Relaxed structures: Fm-3m NaF(100) on Pnma YF3(010)

8 cells of NaF(100) on 3 of YF3(010), with [011] along [100]; the film is strained by +1.2% and −0.9% in the plane and +0.2% along its normal. The learned potential PET-MAD placed the film on the substrate, for up to three pairs of terminations. DFT then relaxed up to 6 Å on each side of the interface, with the rest of the substrate held and the rest of the film rigid, and the same atoms of each slab alone.

The interface (172 F, 64 Na and 36 Y atoms), relaxed in r2SCAN+rVV10:
272
Lattice="0 6.3697 0 -13.0189 0 0 0 0 51.2" pbc="T T F"
F -9.278 1.006 6.664
F -4.939 1.006 6.664
F -0.599 1.006 6.664
F -10.25 4.191 6.664
F -5.91 4.191 6.664
F -1.571 4.191 6.664
F -11.294 0.131 7.889
F -6.954 0.131 7.889
F -2.614 0.131 7.889
Y -10.507 2.375 7.933
Y -6.168 2.375 7.933
Y -1.828 2.375 7.933
F -12.57 3.318 7.889
F -8.231 3.318 7.889
F -3.891 3.318 7.889
Y -9.02 5.559 7.932
Y -4.68 5.559 7.932
Y -0.341 5.559 7.932
F -9.229 1.052 9.249
F -4.889 1.052 9.249
F -0.55 1.052 9.249
F -10.299 4.237 9.25
F -5.959 4.237 9.25
F -1.619 4.237 9.25
F -11.368 2.14 10.084
F -7.028 2.14 10.084
F -2.689 2.14 10.084
F -12.499 5.327 10.084
F -8.159 5.327 10.084
F -3.819 5.327 10.084
Y -12.746 0.836 11.376
Y -8.407 0.836 11.376
Y -4.067 0.836 11.376
F -9.048 3.051 11.384
F -4.709 3.051 11.384
F -0.369 3.051 11.384
Y -11.126 4.021 11.376
Y -6.786 4.021 11.376
Y -2.446 4.021 11.376
F -10.478 6.234 11.385
F -6.138 6.234 11.385
F -1.799 6.234 11.385
F -11.36 2.127 12.664
F -7.02 2.127 12.664
F -2.68 2.127 12.664
F -12.508 5.311 12.664
F -8.169 5.311 12.664
F -3.829 5.311 12.664
F -9.19 1.058 13.526
F -4.85 1.058 13.526
F -0.511 1.058 13.526
F -10.338 4.243 13.526
F -5.999 4.243 13.526
F -1.659 4.243 13.526
F -11.218 0.134 14.804
F -6.879 0.134 14.804
F -2.539 0.134 14.804
Y -10.578 2.351 14.804
Y -6.238 2.351 14.804
Y -1.898 2.351 14.804
F -12.65 3.319 14.804
F -8.31 3.319 14.804
F -3.97 3.319 14.804
Y -8.951 5.535 14.804
Y -4.611 5.535 14.804
Y -0.272 5.535 14.804
F -9.19 1.058 16.081
F -4.85 1.058 16.081
F -0.511 1.058 16.081
F -10.338 4.243 16.081
F -5.999 4.243 16.081
F -1.659 4.243 16.081
F -11.36 2.127 16.944
F -7.02 2.127 16.944
F -2.68 2.127 16.944
F -12.508 5.311 16.944
F -8.169 5.311 16.944
F -3.829 5.311 16.944
Y -12.747 0.834 18.221
Y -8.408 0.834 18.221
Y -4.068 0.834 18.221
F -9.049 3.051 18.221
F -4.709 3.051 18.221
F -0.369 3.051 18.221
Y -11.121 4.019 18.221
Y -6.781 4.019 18.221
Y -2.441 4.019 18.221
F -10.48 6.236 18.221
F -6.14 6.236 18.221
F -1.801 6.236 18.221
F -11.36 2.127 19.499
F -7.02 2.127 19.499
F -2.68 2.127 19.499
F -12.508 5.311 19.499
F -8.169 5.311 19.499
F -3.829 5.311 19.499
F -9.19 1.058 20.361
F -4.85 1.058 20.361
F -0.511 1.058 20.361
F -10.338 4.243 20.361
F -5.999 4.243 20.361
F -1.659 4.243 20.361
F -11.228 0.131 21.637
F -6.893 0.14 21.635
F -2.534 0.146 21.634
Y -10.556 2.344 21.631
Y -6.254 2.345 21.62
F -12.638 3.316 21.638
F -8.314 3.331 21.633
F -3.955 3.326 21.634
Y -4.593 5.53 21.62
Y -0.291 5.529 21.63
Y -1.887 2.371 21.667
Y -8.961 5.555 21.668
F -0.527 1.022 22.946
F -4.85 1.071 22.876
F -10.318 4.205 22.948
F -5.997 4.255 22.875
F -9.242 1.045 22.979
F -1.604 4.232 22.979
F -7.092 2.136 23.747
F -3.756 5.322 23.747
F -11.423 2.122 23.758
F -2.667 2.147 23.803
F -12.439 5.309 23.756
F -8.178 5.331 23.805
Y -12.684 0.781 25.032
Y -4.062 0.828 24.956
F -4.721 3.122 25.018
Y -11.182 3.965 25.035
Y -6.781 4.011 24.955
F -6.12 6.304 25.018
F -9.125 3.04 25.209
F -0.467 2.968 25.215
F -10.375 6.149 25.225
F -1.723 6.229 25.2
Y -8.336 0.817 25.278
Y -2.504 4.004 25.276
F -11.423 2.161 26.317
F -6.878 2.25 26.27
F -12.45 5.346 26.312
F -3.958 5.437 26.271
F -2.953 2.049 26.365
F -7.883 5.231 26.369
F -8.827 0.928 27.536
F -1.994 4.114 27.535
Na -3.787 2.323 28.415
Na -10.354 2.385 28.381
Na -7.037 2.416 28.439
Na -0.47 2.393 28.375
Na -7.01 5.503 28.411
Na -10.321 5.578 28.379
Na -3.761 5.602 28.437
Na -0.449 5.568 28.384
F -5.436 0.772 28.523
F -5.364 3.956 28.526
F -11.925 0.774 28.598
F -2.074 0.775 28.618
F -11.89 3.964 28.59
F -8.722 3.955 28.624
Na -11.938 0.791 30.784
Na -5.38 0.788 30.754
Na -2.117 0.788 30.794
F -10.26 2.342 30.797
F -7.05 2.352 30.773
F -3.739 2.411 30.756
F -0.541 2.427 30.778
Na -11.874 3.977 30.781
Na -8.677 3.972 30.797
Na -5.415 3.973 30.755
F -3.744 5.538 30.771
F -0.535 5.526 30.797
F -10.252 5.611 30.78
F -7.055 5.596 30.755
Na -8.661 0.795 30.888
Na -2.134 3.979 30.888
F -11.911 0.792 33.086
F -8.646 0.791 33.114
F -5.394 0.791 33.066
F -2.142 0.792 33.084
Na -10.283 2.383 33.083
Na -7.019 2.386 33.076
Na -3.772 2.381 33.072
Na -0.509 2.386 33.078
F -11.899 3.977 33.085
F -8.649 3.977 33.085
F -5.398 3.976 33.066
F -2.146 3.975 33.114
Na -10.283 5.57 33.079
Na -7.02 5.566 33.071
Na -3.772 5.571 33.075
Na -0.509 5.567 33.083
Na -11.905 0.791 35.371
Na -8.65 0.791 35.371
Na -5.396 0.791 35.371
Na -2.141 0.791 35.371
F -10.278 2.384 35.371
F -7.023 2.384 35.371
F -3.768 2.384 35.371
F -0.514 2.384 35.371
Na -11.905 3.976 35.371
Na -8.65 3.976 35.371
Na -5.396 3.976 35.371
Na -2.141 3.976 35.371
F -10.278 5.569 35.371
F -7.023 5.569 35.371
F -3.768 5.569 35.371
F -0.514 5.569 35.371
F -11.905 0.791 37.649
F -8.65 0.791 37.649
F -5.396 0.791 37.649
F -2.141 0.791 37.649
Na -10.278 2.384 37.649
Na -7.023 2.384 37.649
Na -3.768 2.384 37.649
Na -0.514 2.384 37.649
F -11.905 3.976 37.649
F -8.65 3.976 37.649
F -5.396 3.976 37.649
F -2.141 3.976 37.649
Na -10.278 5.569 37.649
Na -7.023 5.569 37.649
Na -3.768 5.569 37.649
Na -0.514 5.569 37.649
Na -11.905 0.791 39.926
Na -8.65 0.791 39.926
Na -5.396 0.791 39.926
Na -2.141 0.791 39.926
F -10.278 2.384 39.926
F -7.023 2.384 39.926
F -3.768 2.384 39.926
F -0.514 2.384 39.926
Na -11.905 3.976 39.926
Na -8.65 3.976 39.926
Na -5.396 3.976 39.926
Na -2.141 3.976 39.926
F -10.278 5.569 39.926
F -7.023 5.569 39.926
F -3.768 5.569 39.926
F -0.514 5.569 39.926
F -11.898 0.795 42.213
F -8.643 0.795 42.213
F -5.389 0.795 42.213
F -2.134 0.795 42.213
Na -10.272 2.387 42.219
Na -7.017 2.387 42.219
Na -3.763 2.387 42.219
Na -0.508 2.387 42.219
F -11.898 3.98 42.213
F -8.643 3.98 42.213
F -5.389 3.98 42.213
F -2.134 3.98 42.213
Na -10.272 5.572 42.219
Na -7.017 5.572 42.219
Na -3.763 5.572 42.219
Na -0.508 5.572 42.219
Na -11.905 0.789 44.492
Na -8.65 0.789 44.492
Na -5.395 0.789 44.492
Na -2.14 0.789 44.492
F -10.276 2.382 44.528
F -7.021 2.382 44.528
F -3.766 2.382 44.528
F -0.511 2.382 44.528
Na -11.905 3.974 44.492
Na -8.65 3.974 44.492
Na -5.395 3.974 44.492
Na -2.14 3.974 44.492
F -10.276 5.567 44.528
F -7.021 5.567 44.528
F -3.766 5.567 44.528
F -0.511 5.567 44.528

The strained slab of Fm-3m NaF(100) alone (64 F and 64 Na atoms), relaxed in r2SCAN+rVV10:
128
Lattice="0 6.3697 0 -13.0189 0 0 0 0 30.24" pbc="T T F"
F -11.898 0.79 7.111
F -8.643 0.791 7.113
F -5.388 0.79 7.112
F -2.134 0.79 7.112
Na -10.271 2.383 7.129
Na -7.017 2.383 7.129
Na -3.761 2.382 7.129
Na -0.507 2.382 7.128
F -11.898 3.975 7.113
F -8.643 3.976 7.112
F -5.389 3.975 7.112
F -2.134 3.975 7.111
Na -10.271 5.568 7.13
Na -7.016 5.568 7.129
Na -3.761 5.567 7.128
Na -0.506 5.567 7.128
Na -11.899 0.792 9.406
Na -8.644 0.791 9.407
Na -5.39 0.793 9.408
Na -2.135 0.791 9.408
F -10.271 2.385 9.412
F -7.017 2.385 9.412
F -3.762 2.385 9.411
F -0.507 2.384 9.411
Na -11.899 3.976 9.411
Na -8.645 3.976 9.408
Na -5.39 3.978 9.406
Na -2.135 3.977 9.408
F -10.271 5.57 9.411
F -7.017 5.569 9.412
F -3.762 5.569 9.411
F -0.508 5.569 9.411
F -11.9 0.794 11.699
F -8.645 0.794 11.7
F -5.39 0.793 11.7
F -2.135 0.794 11.7
Na -10.273 2.386 11.701
Na -7.018 2.385 11.7
Na -3.763 2.388 11.701
Na -0.508 2.385 11.699
F -11.899 3.979 11.699
F -8.645 3.979 11.7
F -5.39 3.978 11.7
F -2.135 3.979 11.7
Na -10.272 5.572 11.699
Na -7.018 5.569 11.701
Na -3.764 5.57 11.701
Na -0.509 5.572 11.7
Na -11.899 0.797 13.988
Na -8.645 0.797 13.988
Na -5.39 0.797 13.988
Na -2.135 0.797 13.988
F -10.272 2.389 13.988
F -7.017 2.389 13.988
F -3.763 2.389 13.988
F -0.508 2.389 13.988
Na -11.899 3.981 13.988
Na -8.645 3.981 13.988
Na -5.39 3.981 13.988
Na -2.135 3.981 13.988
F -10.272 5.574 13.988
F -7.017 5.574 13.988
F -3.763 5.574 13.988
F -0.508 5.574 13.988
F -11.899 0.797 16.266
F -8.645 0.797 16.266
F -5.39 0.797 16.266
F -2.135 0.797 16.266
Na -10.272 2.389 16.266
Na -7.017 2.389 16.266
Na -3.763 2.389 16.266
Na -0.508 2.389 16.266
F -11.899 3.981 16.266
F -8.645 3.981 16.266
F -5.39 3.981 16.266
F -2.135 3.981 16.266
Na -10.272 5.574 16.266
Na -7.017 5.574 16.266
Na -3.763 5.574 16.266
Na -0.508 5.574 16.266
Na -11.899 0.797 18.543
Na -8.645 0.797 18.543
Na -5.39 0.797 18.543
Na -2.135 0.797 18.543
F -10.272 2.389 18.543
F -7.017 2.389 18.543
F -3.763 2.389 18.543
F -0.508 2.389 18.543
Na -11.899 3.981 18.543
Na -8.645 3.981 18.543
Na -5.39 3.981 18.543
Na -2.135 3.981 18.543
F -10.272 5.574 18.543
F -7.017 5.574 18.543
F -3.763 5.574 18.543
F -0.508 5.574 18.543
F -11.893 0.8 20.83
F -8.638 0.8 20.83
F -5.383 0.8 20.83
F -2.128 0.8 20.83
Na -10.266 2.392 20.836
Na -7.012 2.392 20.836
Na -3.757 2.392 20.836
Na -0.502 2.392 20.836
F -11.893 3.985 20.83
F -8.638 3.985 20.83
F -5.383 3.985 20.83
F -2.128 3.985 20.83
Na -10.266 5.577 20.836
Na -7.012 5.577 20.836
Na -3.757 5.577 20.836
Na -0.502 5.577 20.836
Na -11.899 0.794 23.109
Na -8.644 0.794 23.109
Na -5.389 0.794 23.109
Na -2.135 0.794 23.109
F -10.27 2.387 23.145
F -7.015 2.387 23.145
F -3.76 2.387 23.145
F -0.506 2.387 23.145
Na -11.899 3.979 23.109
Na -8.644 3.979 23.109
Na -5.389 3.979 23.109
Na -2.135 3.979 23.109
F -10.27 5.572 23.145
F -7.015 5.572 23.145
F -3.76 5.572 23.145
F -0.506 5.572 23.145
